Relaxed structures: amorphous Sn71W18In11 oxide

A learned potential made each cell by melting and quenching, and DFT then relaxed it at 0 K.

A cell of the glass, with its volume free (In4O70Sn23W6), relaxed in r2SCAN+rVV10:
103
Lattice="11.1238 0 0 0 11.1238 0 0 0 11.1238" pbc="T T T"
O 2.351 8.801 0.14
O 9.695 11.03 0.253
O 6.813 2.438 0.357
O 0.606 2.77 0.482
O 4.614 3.87 0.462
O 7.039 4.988 0.536
W 8.254 3.421 0.591
Sn 0.332 4.706 0.769
O 7.438 9.456 0.774
O 1.243 0.351 0.93
O 9.514 4.978 0.93
Sn 6.028 10.741 1.158
W 5.12 5.399 1.257
O 4.648 9.249 1.33
O 4.806 1.225 1.393
Sn 9.299 9.32 1.422
O 0.133 8.741 1.49
O 9.241 2.33 1.669
Sn 10.753 1.104 1.845
O 8.755 7.393 1.867
O 3.514 5.78 1.982
In 1.978 9.795 2.037
O 0.753 5.22 2.628
O 6.083 6.428 2.57
O 7.526 3.807 2.8
O 9.502 10.761 2.836
O 6.389 0.157 3.073
O 2.678 8.166 3.146
Sn 4.869 1.602 3.354
O 0.384 2.271 3.4
O 4.948 3.583 3.35
In 4.773 8.092 3.418
O 3.015 1.012 3.537
Sn 2.272 6.284 3.609
Sn 7.888 7.087 3.584
O 0.813 10.557 3.621
O 6.75 8.651 3.909
O 2.497 4.357 4.3
O 9.671 4.313 4.39
O 9.589 7.982 4.446
W 7.899 3.865 4.502
Sn 0.497 4.107 4.462
O 4.151 6.333 4.544
Sn 10.179 10.03 4.647
Sn 1.442 1.091 4.723
O 4.523 9.784 4.735
O 7.57 5.723 4.92
Sn 6.51 10.407 4.944
O 8.188 2.162 4.953
Sn 4.404 4.443 5.079
O 0.747 6.209 5.057
O 5.565 1.125 5.245
O 8.4 10.505 5.506
O 10.784 0.589 5.654
O 6.25 3.768 5.784
O 1.05 2.837 5.996
Sn 10.419 7.212 6.201
O 2.192 11.063 6.172
O 3.189 7.806 6.307
O 11.055 9.144 6.29
O 3.788 3.038 6.479
In 8.998 1.169 6.65
Sn 3.778 9.855 6.608
O 10.106 5.316 6.814
O 6.065 9.403 6.823
Sn 5.573 2.17 7.025
O 8.517 7.561 7.043
O 5.825 6.674 7.065
O 2.53 5.235 7.313
O 7.125 0.966 7.531
O 8.787 3.138 7.464
O 4.531 0.345 7.65
Sn 0.834 10.544 7.641
Sn 2.125 3.185 7.742
W 2.409 7.002 7.708
W 6.899 7.776 7.844
O 0.621 7.186 7.888
O 10.064 0.182 8.15
O 2.468 9.329 8.077
W 9.8 4.345 8.322
O 1.376 1.24 8.485
Sn 6.146 10.694 8.59
O 0.343 3.809 8.685
O 5.555 2.901 8.85
O 7.805 9.576 8.757
O 5.244 8.923 9.092
O 3.177 7.073 9.311
O 9.34 5.697 9.378
O 7.075 7.011 9.436
O 0.267 9.561 9.415
O 2.808 3.17 9.63
Sn 9.454 10.146 9.616
O 9.015 3.251 10.113
O 6.145 0.343 10.391
O 3.542 0.655 10.403
Sn 1.826 1.565 10.442
Sn 4.926 2.126 10.543
O 9.579 8.275 10.633
Sn 4.143 8.38 10.61
Sn 0.551 8.074 10.739
O 0.944 6.155 10.759
In 8.314 6.577 11.041
O 5.044 6.657 11.121

A cell of the glass, with its volume free (In4O70Sn23W6), relaxed in r2SCAN+rVV10:
103
Lattice="11.1862 0 0 0 11.1862 0 0 0 11.1862" pbc="T T T"
Sn 3.545 10.018 0.011
O 9.004 1.971 0.24
O 3.09 5.412 0.333
Sn 0.359 10.387 0.29
O 7.45 8.139 0.376
O 9.834 6.53 0.742
O 5.756 4.404 0.878
O 1.791 9.031 0.86
O 3.647 2.448 1.229
Sn 4.702 6.156 1.205
O 6.687 1.966 1.448
Sn 9.071 8.469 1.362
Sn 8.193 0.652 1.633
O 9.925 10.369 1.737
O 0.877 0.629 1.753
O 3.62 10.589 1.906
O 3.738 7.488 2.39
Sn 5.368 3.126 2.461
O 6.176 6.809 2.488
Sn 2.749 1.204 2.562
O 7.315 10.328 2.629
Sn 2.452 9 2.823
O 4.202 4.745 2.862
O 9.329 1.324 3.225
O 9.106 7.715 3.201
O 9.353 4.447 3.34
O 0.437 8.938 3.3
In 7.899 5.913 3.358
Sn 11.012 11.078 3.393
O 4.538 1.569 3.486
O 1.376 5.713 3.59
O 6.805 3.902 3.684
O 1.983 2.719 3.758
O 2.025 10.889 3.84
Sn 5.077 7.408 4.175
Sn 2.955 4.729 4.402
Sn 10.995 4.926 4.438
O 3.568 8.778 4.483
Sn 6.917 10.622 4.525
O 6.891 1.449 4.644
Sn 8.561 2.756 4.581
O 9.721 10.102 4.729
Sn 10.498 8.193 4.879
O 6.757 6.357 5.045
O 10.589 3.129 5.149
O 6.372 8.737 5.061
O 0.162 0.557 5.274
O 4.095 6.112 5.341
O 4.524 3.568 5.432
O 10.06 6.373 5.385
Sn 4.891 1.621 5.49
Sn 1.223 2.27 5.635
O 5.113 10.825 5.613
In 2.948 10.321 5.726
Sn 6.176 4.652 5.785
O 1.68 4.271 5.917
O 2.932 1.225 6.019
O 1.09 8.483 5.952
O 7.897 3.789 6.132
O 9.151 1.337 6.313
O 7.798 10.466 6.338
W 9.935 10.987 6.552
O 9.789 8.956 6.871
Sn 6.476 9.182 7.124
O 5.654 1.786 7.355
O 0.955 6.323 7.543
O 2.903 9.401 7.529
O 0.908 2.49 7.62
O 5.348 7.645 7.635
O 0.29 11.116 7.597
O 5.744 5.039 7.7
W 1.648 8.009 7.687
In 1.406 4.42 8.237
O 5.78 10.478 8.521
O 9.156 10.878 8.495
W 4.659 6.195 8.603
O 3.453 0.972 8.65
O 3.056 7.203 8.691
O 9.602 2.529 8.789
O 3.41 4.689 8.84
O 7.576 8.702 8.827
O 0.515 8.718 8.868
Sn 9.604 8.81 8.876
Sn 1.351 1.11 8.985
W 5.198 1.096 8.954
O 9.494 6.794 9.028
O 7.17 1.569 9.452
W 9.034 1.207 9.703
O 0.067 4.844 9.944
O 5.023 2.715 9.977
O 1.785 2.778 10.033
O 10.872 0.624 10.204
O 5.406 6.199 10.184
O 1.987 10.852 10.277
O 8.33 4.577 10.371
W 9.743 5.651 10.365
Sn 6.543 9.538 10.446
O 5.128 0.045 10.707
Sn 3.376 3.633 10.774
O 10.169 9.009 10.834
In 6.94 3.172 10.902
O 4.807 8.567 10.893
O 8.009 10.828 11.018

A cell of the glass, with its volume free (In4O67Sn23W5), relaxed in r2SCAN+rVV10:
99
Lattice="11.0462 0 0 0 11.0462 0 0 0 11.0462" pbc="T T T"
O 5.381 4.213 0.258
O 3.19 2.135 0.371
O 10.192 10.092 0.435
Sn 5.197 2.276 0.628
O 2.962 7.345 0.679
O 10.409 5.45 0.887
O 0.982 0.808 0.999
O 7.102 1.591 1.019
O 2.648 4.82 0.981
Sn 4.42 5.873 0.968
Sn 1.15 6.267 1.057
O 6.351 8.577 1.149
O 4.71 10.973 1.151
W 10.299 2.114 1.413
Sn 6.845 10.614 1.467
O 0.662 3.206 1.66
O 7.605 6.055 1.675
O 0.337 8.197 1.752
O 8.966 3.201 1.891
Sn 0.365 10.244 2.048
Sn 2.639 3.156 2.126
O 4.783 3.073 2.446
Sn 9.221 5.16 2.439
O 2.445 9.924 2.358
O 10.121 0.803 2.624
Sn 7.666 7.837 2.577
O 8.26 9.749 2.55
O 4.399 5.9 2.888
W 3.959 10.71 2.873
O 3.06 1.294 3.041
O 1.046 5.946 3.064
O 5.857 0.621 3.231
O 9.373 7.014 3.468
O 4.823 9.212 3.596
Sn 0.301 7.646 3.797
O 7.287 4.204 3.929
Sn 6.086 2.541 3.957
O 0.043 9.636 3.959
O 2.232 3.517 4.051
O 10.068 4.305 4.108
O 6.53 7.237 4.141
Sn 4.417 7.178 4.346
O 2.462 7.864 4.42
O 3.822 0.011 4.928
O 1.045 1.059 4.936
In 0.9 4.896 4.947
Sn 2.797 1.826 5.102
O 7.419 1.947 5.346
O 4.597 2.793 5.278
Sn 7.164 5.633 5.326
O 7.155 9.931 5.363
In 9.326 2.955 5.483
O 5.202 5.639 5.631
O 0.302 6.965 5.698
Sn 5.243 9.892 5.732
Sn 0.137 10.6 5.758
O 9.696 0.903 5.923
O 2.596 5.639 6.053
O 8.092 7.141 6.238
O 4.372 8.194 6.173
O 9.622 9.388 6.348
Sn 7.831 0.337 6.519
O 0.124 3.624 6.521
Sn 2.135 7.718 6.462
Sn 3.974 4.317 6.598
O 8.307 4.481 6.644
O 1.503 9.602 6.741
O 2.549 2.808 6.867
O 5.799 0.004 7.312
W 8.986 8.103 7.452
O 5.261 3.833 7.894
O 8.373 1.085 8.226
W 1.034 3.325 8.182
O 9.944 6.696 8.153
O 2.673 7.312 8.304
O 7.632 8.85 8.347
Sn 8.923 4.967 8.542
O 2.216 4.414 8.812
O 10.26 9.157 8.817
O 1.039 1.719 9.043
O 10.594 4.019 9.019
O 7.426 6.233 8.953
O 3.44 0.313 9.054
Sn 5.328 10.93 9.243
In 5.991 4.804 9.444
O 4.875 9.035 9.634
O 7.853 3.649 9.655
O 5.761 1.801 9.784
Sn 3.004 8.276 9.936
Sn 7.86 1.649 10.014
In 6.771 7.961 10.179
O 5.106 6.587 10.305
O 0.709 7.233 10.339
Sn 2.09 0.65 10.396
O 1.648 9.693 10.439
O 7.071 10.623 10.404
W 10.493 8.599 10.483
O 9.738 1.672 10.794
O 8.926 7.836 10.792

A cell of the glass, with its volume free (In4O68Sn22W6), relaxed in r2SCAN+rVV10:
100
Lattice="10.8589 0 0 0 10.8589 0 0 0 10.8589" pbc="T T T"
O 4.844 9.629 0.061
O 7.239 3.46 0.182
Sn 2.875 9.941 0.327
Sn 8.905 7.668 0.472
O 10.511 3.546 0.571
O 2.274 5.601 0.574
O 5.558 6.647 0.569
O 0.059 6.949 0.586
Sn 7.262 1.445 0.686
O 2.986 7.94 0.79
O 0.686 0.741 0.859
O 8.281 5.7 0.947
O 5.205 1.858 1.084
Sn 6.011 8.531 1.295
O 9.394 9.542 1.296
O 1.807 3.008 1.633
Sn 6.529 5.053 1.714
O 4.662 4.728 1.94
W 1.587 6.957 1.941
O 8.771 1.552 2.015
O 6.703 10.665 2.046
O 3.123 10.836 2.047
Sn 3.748 3.047 2.083
O 7.763 7.833 2.165
Sn 0.11 2.063 2.273
O 1.174 8.687 2.428
O 7.122 3.531 2.948
Sn 8.654 10.509 2.944
O 0.692 5.886 3.041
O 5.062 8.8 2.989
O 10.529 0.192 3.32
O 2.958 6.815 3.293
Sn 4.91 10.84 3.28
O 6.333 6.296 3.542
Sn 1.58 10.456 3.497
O 8.918 5.675 3.58
O 4.367 1.899 3.659
O 10.077 3.172 3.717
O 1.597 1.597 3.904
O 2.908 4.05 3.88
W 8.049 7.095 4.007
W 8.326 2.842 4.131
O 7.897 9.166 4.235
In 4.661 7.227 4.405
O 3.322 10.226 4.444
O 8.08 1.046 4.463
O 10.015 7.727 4.501
In 1.931 5.567 4.843
Sn 2.936 2.537 5.143
O 5.669 10.842 5.171
O 1.04 9.693 5.293
O 7.989 3.594 5.624
O 7.639 6.991 5.734
W 10.757 8.48 5.921
O 4.562 3.426 6.099
O 1.566 7.212 6.085
O 4.531 8.426 6.091
In 7.458 10.237 6.075
O 1.654 3.921 6.304
O 3.94 5.932 6.259
O 9.52 9.678 6.339
Sn 4.028 10.395 6.316
O 2.813 1.211 6.678
O 10.391 2.228 6.792
O 10.073 5.03 6.776
O 7.526 0.943 7.354
Sn 3.196 7.577 7.366
W 0.189 3.781 7.469
W 4.977 4.54 7.477
O 10.277 7.477 7.485
O 2.497 9.592 7.499
O 6.512 5.427 7.581
In 8.089 6.936 7.743
O 7.199 8.829 7.737
O 4.967 10.788 7.995
Sn 9.109 1.409 8.255
Sn 1.778 0.483 8.363
O 5.417 3.115 8.547
O 10.676 0.165 8.554
O 9.339 3.348 8.755
O 3.869 5.217 8.78
O 1.288 2.525 8.852
O 4.623 7.831 8.904
O 2.14 7.154 9.038
O 0.613 4.924 9.104
Sn 5.953 9.526 9.136
Sn 0.195 7.001 9.306
O 9.044 6.167 9.474
O 9.821 8.607 9.773
O 3.132 0.663 9.858
O 6.351 0.68 9.932
Sn 4.714 1.864 9.902
O 1.356 9.67 10.001
O 8.877 0.91 10.255
Sn 3.791 6.571 10.343
Sn 8.966 4.322 10.452
O 7.223 8.629 10.544
Sn 1.549 3.705 10.574
Sn 10.389 10.425 10.592
O 3.524 3.32 10.66

A cell of the glass, with its volume free (In4O70Sn23W6), relaxed in r2SCAN+rVV10:
103
Lattice="11.1016 0 0 0 11.1016 0 0 0 11.1016" pbc="T T T"
O 7.573 0.252 0.273
O 3.035 0.774 0.346
O 2.291 3.321 0.331
Sn 8.945 9.811 0.279
In 1.063 0.204 0.415
Sn 10.484 6.415 0.46
O 5.044 9.916 0.577
O 9.138 2.615 0.742
O 6.738 3.867 0.705
O 6.24 6.954 0.89
O 0.807 4.985 1.01
O 10.846 9.904 1.25
O 4.216 4.936 1.322
O 4.996 1.848 1.455
O 8.939 5.694 1.705
O 2.328 9.931 1.693
O 2.096 7.174 1.816
Sn 5.997 8.622 1.84
Sn 4.063 0.047 1.91
O 8.048 9.18 2.012
O 10.578 7.601 2.145
Sn 8.592 3.812 2.202
W 1.125 8.626 2.242
Sn 2.349 5.188 2.331
O 0.742 1.256 2.371
In 5.179 3.496 2.667
O 4.373 8.142 2.943
O 5.886 10.496 3.039
O 9.13 0.706 3.069
O 2.948 3.424 3.127
In 8.748 7.31 3.252
O 7.191 3.069 3.366
O 10.015 3.126 3.468
O 6.711 7.639 3.566
O 3.457 0.528 3.744
W 10.728 1.434 3.717
O 0.754 5.517 3.699
Sn 7.825 10.472 3.697
O 5.862 5.188 3.871
O 3.361 5.977 3.931
O 1.219 8.841 3.927
W 4.956 6.787 4.093
O 9.239 5.786 4.525
Sn 2.805 2.266 4.75
O 4.93 2.43 4.672
O 8.951 9.124 4.67
O 10.976 11.065 4.8
O 0.804 2.41 5.035
Sn 4.984 0.388 5.221
W 10.973 5.862 5.212
O 7.065 0.371 5.252
In 6.658 3.668 5.323
O 10.951 7.595 5.65
O 4.936 9.594 5.65
O 5.035 7.042 5.838
Sn 10.396 9.554 6.109
O 3.185 0.68 6.235
O 10.126 4.351 6.258
O 1.162 5.29 6.413
O 2.794 3.258 6.544
O 8.067 2.726 6.556
O 7.503 5.188 6.63
O 5.172 4.399 6.848
O 9.461 0.094 7.02
Sn 0.805 3.368 7.021
O 5.6 1.548 7.054
Sn 7.554 0.886 7.185
O 1.007 9.648 7.312
O 7.008 7.802 7.375
Sn 5.273 8.993 7.454
Sn 5.811 6.114 7.584
O 0.9 1.337 7.7
W 8.775 4.32 7.719
Sn 4.348 2.923 7.814
Sn 2.49 0.055 8.041
O 9.773 8.56 7.969
O 6.732 10.372 8.069
O 10.207 3.038 8.241
O 4.48 7.397 8.346
O 9.219 5.934 8.395
Sn 10.288 1.013 8.691
O 4.255 10.248 8.712
O 3.246 1.786 8.986
O 1.487 4.051 8.968
Sn 8.188 7.654 8.99
O 8.331 1.228 9.072
O 7.801 3.707 9.113
Sn 0.334 8.875 9.128
O 6.703 6.102 9.43
O 4.644 4.009 9.711
O 1.64 10.336 9.698
O 10.193 10.456 9.884
O 5.758 1.567 9.98
Sn 6.016 10.646 10.002
O 7.275 9.058 10.227
O 0.206 1.888 10.419
O 10.336 4.74 10.399
O 0.766 7.465 10.417
W 0.73 3.679 10.525
Sn 7.584 2.277 10.677
O 9.275 7.809 10.718
Sn 3.995 2.392 10.832
Sn 5.657 5.389 11.006
